Relaxed surfaces of GdMnSc22Te12Se24 (Pmm2)

Miller indices refer to the conventional cell with roughly a = 11.9 Å, b = 10.7 Å, c = 12.6 Å. A slab's termination, or an adsorbate's site, needn't be the most stable one. Unless it was free, the lattice is the bulk crystal's, which may come from another functional.

A (010) slab (1 Gd, 1 Mn, 22 Sc, 24 Se and 12 Te atoms, net moment 11 μB), relaxed in r2SCAN+rVV10 with the first 30 atoms held:
60
Lattice="11.8864 0 0 0 12.5274 0 0 0 23.5809" pbc="T T F"
Te 3.963 6.268 10.229
Te 7.924 6.268 10.229
Se 0 10.162 10.3
Se 0 2.331 10.381
Se 3.967 2.337 10.373
Se 7.92 2.337 10.373
Sc 1.978 4.152 10.372
Sc 5.943 4.161 10.362
Sc 9.908 4.152 10.372
Te 0 6.258 10.37
Sc 1.982 8.376 10.379
Sc 5.943 8.391 10.365
Sc 9.904 8.376 10.379
Se 3.964 10.206 10.375
Se 7.922 10.206 10.375
Te 5.943 0.029 13.06
Te 2.064 0.091 13.06
Te 9.822 0.091 13.06
Sc 0 2.145 13.06
Sc 3.99 2.184 13.06
Sc 7.896 2.184 13.06
Se 1.985 3.98 13.06
Se 5.943 4.033 13.06
Se 9.902 3.98 13.06
Se 2.101 8.51 13.06
Se 9.785 8.51 13.06
Se 5.943 8.567 13.06
Gd 0 10.448 13.06
Sc 3.99 10.414 13.06
Sc 7.897 10.414 13.06
Te 5.943 12.51 7.133
Te 1.907 12.42 7.192
Te 9.98 12.42 7.192
Se 1.987 3.754 7.655
Se 5.943 3.778 7.667
Se 9.899 3.754 7.655
Se 5.943 8.7 7.664
Se 1.892 8.764 7.654
Se 9.994 8.764 7.654
Sc 0 2.072 7.839
Sc 3.973 2.079 7.838
Sc 7.914 2.079 7.838
Mn 0 10.437 7.76
Sc 3.944 10.38 7.821
Sc 7.942 10.38 7.821
Sc 1.979 4.149 15.615
Sc 9.907 4.149 15.615
Sc 5.943 4.17 15.623
Sc 2.007 8.354 15.625
Sc 5.943 8.383 15.621
Sc 9.879 8.354 15.625
Se 0 2.441 15.743
Se 3.974 2.465 15.753
Se 7.912 2.465 15.753
Se 3.971 10.085 15.756
Se 7.915 10.085 15.756
Se 0 9.991 15.902
Te 0 6.236 16.261
Te 3.967 6.263 16.334
Te 7.92 6.263 16.334

A (010) slab (1 Gd, 1 Mn, 22 Sc, 24 Se and 12 Te atoms, net moment 11 μB), relaxed in r2SCAN+rVV10 with the first 30 atoms held:
60
Lattice="11.8864 0 0 0 12.5274 0 0 0 23.441" pbc="T T F"
Se 0 2.331 10.369
Se 3.967 2.337 10.377
Se 7.92 2.337 10.377
Sc 1.978 4.152 10.378
Sc 5.943 4.161 10.388
Sc 9.908 4.152 10.378
Te 0 6.258 10.38
Sc 1.982 8.376 10.371
Sc 5.943 8.391 10.385
Sc 9.904 8.376 10.371
Se 3.964 10.206 10.376
Se 7.922 10.206 10.376
Te 3.963 6.268 10.521
Te 7.924 6.268 10.521
Se 0 10.162 10.45
Sc 0 2.094 13.06
Sc 3.957 2.08 13.06
Sc 7.93 2.08 13.06
Se 1.983 3.9 13.06
Se 5.943 3.886 13.06
Se 9.904 3.9 13.06
Se 1.912 8.642 13.06
Se 5.943 8.617 13.06
Se 9.974 8.642 13.06
Mn 0 10.411 13.06
Sc 3.934 10.409 13.06
Sc 7.952 10.409 13.06
Te 1.913 12.461 13.06
Te 5.943 12.52 13.06
Te 9.973 12.461 13.06
Te 2.063 0.102 7.084
Te 9.823 0.102 7.084
Te 5.943 0.041 7.234
Se 1.976 3.874 7.691
Se 5.943 3.907 7.691
Se 9.911 3.874 7.691
Se 2.109 8.63 7.681
Se 9.777 8.63 7.681
Se 5.943 8.703 7.691
Gd 0 10.433 7.727
Sc 0 2.162 7.813
Sc 3.977 2.193 7.824
Sc 7.909 2.193 7.824
Sc 3.989 10.419 7.832
Sc 7.897 10.419 7.832
Sc 1.98 4.134 15.607
Sc 5.943 4.126 15.607
Sc 9.906 4.134 15.607
Sc 1.967 8.402 15.6
Sc 5.943 8.396 15.601
Sc 9.919 8.402 15.6
Se 0 10.129 15.715
Se 0 2.438 15.761
Se 3.957 2.426 15.753
Se 7.929 2.426 15.753
Se 3.957 10.088 15.756
Se 7.929 10.088 15.756
Te 3.962 6.261 16.197
Te 7.925 6.261 16.197
Te 0 6.269 16.257
